Relaxed surfaces of CuI (F-43m)

Miller indices refer to the conventional cell with roughly a = 6.1 Å. A slab's termination, or an adsorbate's site, needn't be the most stable one. Unless it was free, the lattice is the bulk crystal's, which may come from another functional.

A (211) slab (13 Cu and 13 I atoms), relaxed in r2SCAN+rVV10 with the first 10 atoms held:
26
Lattice="4.2176 0 0 0 10.3311 0 0 0 28.8903" pbc="T T F"
Cu 2.109 0 12.01
I 2.109 7.748 12.01
I 0 4.305 13.228
Cu 0 6.887 13.228
I 2.109 0.861 14.445
Cu 2.109 3.444 14.445
Cu 0 0 15.663
I 0 7.748 15.663
I 2.109 4.305 16.88
Cu 2.109 6.887 16.88
I 2.109 1.012 6.799
Cu 0 0.405 8.236
I 0 8.037 8.181
Cu 2.109 2.119 9.011
I 2.109 4.587 9.547
Cu 2.109 7.521 9.462
Cu 0 3.513 10.615
I 0 0.923 10.8
I 0 0.926 18.077
Cu 0 3.582 18.24
Cu 0 6.365 19.207
I 2.109 7.821 19.307
Cu 2.109 0.416 19.501
Cu 2.109 2.783 20.706
I 0 4.291 20.705
I 2.109 0.657 21.979

A (100) slab (14 Cu and 14 I atoms), relaxed in r2SCAN+rVV10 with the first 10 atoms held:
28
Lattice="5.9646 0 0 0 5.9646 0 0 0 35.1563" pbc="T T F"
I 1.491 1.491 14.596
I 4.473 4.473 14.596
Cu 2.982 0 16.087
Cu 0 2.982 16.087
I 4.473 1.491 17.578
I 1.491 4.473 17.578
Cu 0 0 19.069
Cu 2.982 2.982 19.069
I 1.491 1.491 20.56
I 4.473 4.473 20.56
I 1.542 1.581 8.469
I 4.363 4.402 8.468
Cu 0.561 5.383 9.285
Cu 0.016 3.028 9.978
Cu 2.916 5.928 9.978
I 4.479 1.467 11.519
I 1.504 4.44 11.671
Cu 5.938 0.032 13.079
Cu 3.076 2.894 13.115
Cu 2.889 5.877 22.041
Cu 0.026 3.015 22.077
I 4.46 1.457 23.486
I 1.486 4.449 23.638
Cu 5.949 0.046 25.178
Cu 3.048 2.945 25.178
Cu 5.404 2.401 25.871
I 1.602 1.419 26.688
I 4.422 4.563 26.687
